Relaxed surfaces of Sc3ZnO (Pm-3m)

Miller indices refer to the conventional cell with roughly a = 4.3 Å. A slab's termination, or an adsorbate's site, needn't be the most stable one. Unless it was free, the lattice is the bulk crystal's, which may come from another functional.

A (100) slab (4 O, 12 Sc and 4 Zn atoms), relaxed in PBEsol with the first 10 atoms held:
20
Lattice="4.3112 0 0 0 4.3112 0 0 0 29.9894" pbc="T T F"
Zn 0 0 11.761
Sc 2.156 2.156 11.761
Sc 2.156 0 13.917
Sc 0 2.156 13.917
O 2.156 2.156 13.917
Zn 0 0 16.072
Sc 2.156 2.156 16.072
Sc 2.156 0 18.228
Sc 0 2.156 18.228
O 2.156 2.156 18.228
Sc 2.156 2.156 7.428
Zn 0 0 7.772
Sc 2.156 0 9.593
Sc 0 2.156 9.593
O 2.156 2.156 9.602
Zn 0 0 20.413
Sc 2.156 2.156 20.38
Sc 2.156 0 22.523
Sc 0 2.156 22.523
O 2.156 2.156 22.61

A (110) slab (5 O, 15 Sc and 5 Zn atoms), relaxed in PBEsol:
25
Lattice="4.3112 0 0 0 6.097 0 0 0 30.1426" pbc="T T F"
Sc 2.156 1.945 7.819
O 2.156 0.083 8.895
Sc 0 6.029 8.898
Zn 0 2.869 9.199
Sc 2.156 4.438 10.298
Sc 2.156 1.361 10.666
O 2.156 3.046 12.017
Sc 0 3.069 12.042
Zn 0 6.054 12.029
Sc 2.156 4.606 13.5
Sc 2.156 1.561 13.597
Zn 0 3.062 15.071
Sc 0 6.08 15.071
O 2.156 6.084 15.071
Sc 2.156 1.561 16.545
Sc 2.156 4.606 16.643
O 2.156 3.046 18.126
Sc 0 3.069 18.101
Zn 0 6.054 18.114
Sc 2.156 1.361 19.477
Sc 2.156 4.438 19.844
Zn 0 2.869 20.943
O 2.156 0.083 21.248
Sc 0 6.029 21.244
Sc 2.156 1.945 22.323

A (111) slab (12 O, 36 Sc and 12 Zn atoms), relaxed in PBEsol:
60
Lattice="6.097 0 0 0 10.5604 0 0 0 29.8346" pbc="T T F"
O 0 10.546 7.704
Sc 1.512 0.89 8.591
Sc 4.585 0.89 8.591
Sc 3.049 3.502 8.563
Sc 1.506 6.14 8.63
Sc 4.591 6.14 8.63
Sc 0 8.786 8.599
Zn 0 3.56 8.895
Zn 3.049 8.742 8.916
O 3.049 1.779 9.908
O 0 7.026 9.948
Sc 3.049 0.003 11.144
Zn 0 0.003 11.212
Sc 1.525 2.644 11.154
Sc 4.572 2.644 11.154
Sc 0 5.292 11.199
Zn 3.049 5.279 11.174
Sc 1.516 7.921 11.174
Sc 4.581 7.921 11.174
O 0 3.516 12.43
O 3.049 8.804 12.43
Sc 0 1.756 13.664
Zn 3.049 1.76 13.666
Sc 1.527 4.391 13.676
Sc 4.571 4.391 13.676
Zn 0 7.041 13.682
Sc 3.049 7.036 13.668
Sc 1.525 9.681 13.67
Sc 4.572 9.681 13.67
O 0 -0.001 14.916
O 3.049 5.281 14.918
Sc 1.522 0.889 16.158
Sc 4.575 0.889 16.158
Zn 0 3.52 16.169
Sc 3.049 3.524 16.171
Sc 1.523 6.159 16.164
Sc 4.574 6.159 16.164
Sc 0 8.804 16.166
Zn 3.049 8.8 16.153
O 3.049 1.764 17.405
O 0 7.037 17.405
Zn 3.049 5.277 18.623
Sc 3.049 10.549 18.636
Zn 0 0.001 18.66
Sc 1.523 2.636 18.68
Sc 4.574 2.636 18.68
Sc 0 5.277 18.691
Sc 1.532 7.919 18.661
Sc 4.565 7.919 18.661
O 0 3.501 19.926
O 3.049 8.815 19.887
Zn 3.049 1.72 20.94
Zn 0 7.098 20.918
Sc 1.537 4.391 21.243
Sc 4.56 4.391 21.243
Sc 3.049 7.055 21.236
Sc 1.542 9.7 21.205
Sc 4.555 9.7 21.205
Sc 0 1.778 21.272
O 3.049 5.295 22.131

A (211) slab (12 O, 36 Sc and 12 Zn atoms), relaxed in PBEsol:
60
Lattice="6.097 0 0 0 14.9346 0 0 0 25.4604" pbc="T T F"
Sc 1.516 0.351 7.862
Sc 4.581 0.351 7.862
Sc 3.049 2.947 7.994
Zn 0 2.619 8.415
O 0 13.846 8.383
Sc 3.049 9.735 8.467
O 0 6.189 8.584
Zn 0 10.213 8.668
Sc 1.542 12.435 9.007
Sc 4.555 12.435 9.007
Sc 1.518 5.16 9.297
Sc 4.579 5.16 9.297
Sc 0 7.745 9.797
O 3.049 11.248 10.049
O 3.049 3.763 10.07
Zn 3.049 7.492 10.192
Zn 3.049 14.908 10.204
Sc 0 14.649 10.397
Sc 1.532 2.373 10.75
Sc 4.565 2.373 10.75
Sc 1.535 10.061 11.075
Sc 4.562 10.061 11.075
Sc 3.049 12.619 11.733
Zn 0 4.958 11.848
O 0 8.709 11.817
O 0 1.272 11.878
Zn 0 12.387 11.907
Sc 3.049 4.738 11.992
Sc 1.494 7.328 12.535
Sc 4.603 7.328 12.535
Sc 1.554 0.14 12.925
Sc 4.543 0.14 12.925
Sc 0 2.729 13.468
Zn 3.049 2.509 13.612
O 3.049 6.195 13.583
Zn 3.049 10.014 13.553
O 3.049 13.693 13.643
Sc 0 9.783 13.728
Sc 1.514 12.341 14.385
Sc 4.583 12.341 14.385
Sc 1.517 5.095 14.711
Sc 4.58 5.095 14.711
Sc 3.049 7.753 15.063
Zn 0 7.494 15.256
Zn 0 14.91 15.268
O 0 3.704 15.391
O 0 11.154 15.411
Sc 3.049 14.657 15.663
Sc 1.531 2.307 16.164
Sc 4.566 2.307 16.164
Sc 1.506 9.967 16.453
Sc 4.591 9.967 16.453
Zn 3.049 12.189 16.792
O 3.049 1.279 16.876
Zn 3.049 4.849 17.046
Sc 0 12.667 16.993
O 3.049 8.556 17.077
Sc 0 4.521 17.466
Sc 1.532 7.116 17.599
Sc 4.565 7.116 17.599
